Relaxed point defects in BiNa3O4 (P2/c)

Each is one defect in a periodic cell, named by the atoms that it adds and removes. Nearby atoms may have rearranged, and its site needn't be the most stable one. Unless it was free, the lattice is the bulk crystal's, which may come from another functional.

One Na vacancy (Bi26Na77O104, charge -1), loosely relaxed in r2SCAN:
207
Lattice="-5.8399 -13.3493 0.0078 13.5909 0 -5.3353 7.8575 -6.6746 10.624" pbc="T T T"
Bi 7.278 -12.434 -4.004
Na 7.327 -9.247 -4.017
Na 10.189 -7.628 -4
Na 10.195 -4.043 -3.999
Na 13.107 -2.55 -3.998
Na 10.193 -0.874 -4.001
O 2.397 -11.03 -2.818
O 8.115 -11.047 -2.769
O 8.229 -4.355 -2.821
O 14.073 -4.345 -2.832
O 8.025 -14.049 -2.68
O 5.544 -12.7 -2.667
O 8.028 -7.359 -2.688
O 5.565 -6.002 -2.659
O 11.409 -5.976 -2.659
O 8.026 -0.688 -2.678
O 5.345 -9 -2.514
O 11.238 -8.946 -2.465
O 11.193 -2.337 -2.513
Na 9.237 -9.446 -1.503
Na 9.3 -12.477 -1.436
Na 12.126 -10.797 -1.385
Na 15.085 -5.799 -1.355
Na 15.071 -2.649 -1.356
Bi 6.317 -14.267 -1.345
Na 3.394 -12.497 -1.329
Na 0.506 -10.819 -1.327
Na 6.288 -10.82 -1.345
Na 3.395 -9.329 -1.33
Bi 0.464 -7.606 -1.316
Bi 6.328 -7.603 -1.349
Bi 12.183 -7.566 -1.314
Na 3.396 -5.82 -1.337
Na 9.252 -5.816 -1.346
Na 6.322 -4.138 -1.341
Na 12.151 -4.12 -1.34
Na 3.397 -2.654 -1.337
Na 9.239 -2.663 -1.338
Bi 6.314 -0.926 -1.328
O 7.274 -15.674 -0.162
O 1.444 -9.004 -0.151
O 7.297 -9.011 -0.186
O 1.43 -2.347 -0.162
O 7.277 -2.344 -0.166
O 13.135 -8.989 -0.143
O -1.237 -14.051 0.01
O 4.606 -14.036 0.006
O 10.454 -14.04 -0.01
O -4.642 -12.726 -0.034
O 1.245 -12.704 0.001
O 7.061 -12.676 -0.012
O 12.915 -12.68 -0.018
O -1.237 -7.361 0.023
O 4.616 -7.364 -0.001
O 10.463 -7.323 0.028
O 1.224 -6.005 -0.009
O 7.073 -6.006 -0.018
O 12.926 -5.97 -0.001
O -1.325 -11.049 0.098
O 10.24 -11.036 0.128
O 4.399 -4.361 0.148
O 16.084 -4.352 0.136
O 4.393 -11.028 0.153
O -1.437 -4.358 0.152
O 10.241 -4.34 0.154
Na 5.365 -15.893 1.326
Na 11.205 -15.899 1.312
Na -3.401 -14.195 1.33
Na 2.436 -14.229 1.336
Na 8.289 -14.207 1.304
Bi -0.491 -12.437 1.334
Bi 5.36 -12.439 1.319
Bi 11.2 -12.439 1.301
Na 2.429 -10.705 1.324
Na 8.277 -10.693 1.278
Na 14.106 -10.685 1.302
Na -0.543 -9.252 1.349
Na 5.369 -9.229 1.314
Na 11.188 -9.223 1.301
Na 2.431 -7.546 1.333
Na 8.304 -7.545 1.296
Na 14.121 -7.531 1.323
Bi -0.483 -5.76 1.339
Bi 5.364 -5.767 1.317
Bi 17.043 -5.762 1.306
Bi 11.199 -5.745 1.332
Na 2.435 -4 1.325
Na 8.28 -4.026 1.327
Na 14.12 -4.011 1.304
Na 5.357 -2.553 1.32
O 12.16 -17.706 2.487
O 0.481 -11.036 2.518
O 6.325 -11.03 2.49
O 12.146 -11.026 2.485
O 6.32 -4.362 2.497
O 12.165 -4.343 2.505
O 0.294 -14.047 2.648
O 6.114 -14.032 2.649
O 11.951 -14.031 2.636
O 15.311 -12.646 2.627
O 6.115 -7.363 2.642
O 17.79 -7.359 2.625
O 15.334 -5.997 2.648
O -2.163 -12.725 2.699
O 3.655 -12.679 2.662
O 9.491 -12.678 2.653
O 0.292 -7.339 2.66
O 11.954 -7.348 2.651
O 3.655 -6.006 2.66
O 9.489 -5.992 2.668
O 3.451 -15.684 2.816
O 9.282 -15.681 2.797
O 3.446 -9.007 2.808
O 9.283 -9.001 2.802
O 15.121 -9 2.793
O 3.448 -2.348 2.811
Bi 16.056 -14.24 3.937
Na 10.249 -17.485 3.976
Na 1.49 -16.015 3.993
Na 7.328 -16.016 3.986
Na 13.175 -16.027 3.974
Bi -1.419 -14.287 3.986
Bi 4.407 -14.272 3.987
Bi 10.244 -14.274 3.969
Na 1.479 -12.493 3.983
Na 7.326 -12.491 3.978
Na 13.151 -12.475 3.972
Na 4.409 -10.807 3.969
Na 10.236 -10.808 3.975
Na 16.079 -10.8 3.964
Na 1.474 -9.346 3.976
Na 7.33 -9.343 3.979
Na 13.156 -9.335 3.971
Bi 4.406 -7.599 3.979
Bi 10.241 -7.595 3.98
Bi 16.084 -7.597 3.968
Na 7.326 -5.82 3.984
Na 13.159 -5.812 3.987
Na 19.006 -5.823 3.964
Na 4.405 -4.138 3.986
Na 10.25 -4.129 3.993
O 11.203 -15.68 5.144
O 17.002 -15.619 5.088
O 17.042 -9.005 5.139
O -0.466 -15.692 5.168
O 5.367 -15.677 5.164
O 5.365 -9.009 5.151
O 11.199 -9.007 5.153
O 2.695 -14.025 5.312
O 8.534 -14.038 5.312
O 14.355 -14.012 5.299
O 5.16 -12.668 5.296
O 10.989 -12.678 5.296
O 16.83 -12.65 5.282
O 2.698 -7.354 5.319
O 8.532 -7.364 5.316
O 14.375 -7.358 5.303
O 20.19 -7.373 5.3
O 5.16 -6.006 5.301
O 10.991 -6.006 5.305
O 16.834 -6.003 5.286
O 14.162 -17.709 5.437
O 8.328 -17.705 5.468
O 2.488 -11.017 5.456
O 8.326 -11.035 5.464
O 14.162 -11.019 5.453
O 8.333 -4.358 5.465
Bi 9.288 -19.116 6.642
Na 12.216 -17.368 6.637
Na 9.281 -15.905 6.639
Na 0.522 -14.21 6.638
Na 12.216 -14.218 6.622
Bi 3.447 -12.42 6.631
Bi 9.281 -12.446 6.639
Bi 15.131 -12.433 6.619
Na 6.367 -10.696 6.64
Na 12.21 -10.697 6.63
Na 3.445 -9.22 6.64
Na 9.289 -9.234 6.639
Na 15.132 -9.228 6.627
Na 6.367 -7.551 6.634
Na 12.197 -7.542 6.647
Na 0.544 -17.358 6.665
Na 6.373 -17.365 6.679
Na 3.448 -15.898 6.661
Na 6.343 -14.229 6.667
Bi 9.282 -5.767 6.65
O 4.402 -17.711 7.828
O 4.406 -11.017 7.811
O 10.248 -11.037 7.805
O 4.184 -13.999 7.931
O 7.586 -19.356 7.97
O 10.032 -14.04 7.957
O 7.574 -12.683 7.975
O 10.03 -7.367 7.96
O 7.564 -6.01 7.964
O 1.513 -15.665 8.104
O 7.354 -15.688 8.144
O 7.361 -9.021 8.112
O 13.215 -9.007 8.113
Na 2.522 -17.47 9.347
Na 5.396 -12.505 9.309
Na 8.333 -10.817 9.297
Na 5.413 -9.355 9.31
Bi 8.31 -7.614 9.297
Na 5.35 -19.147 9.384
Na 5.414 -16.124 9.459
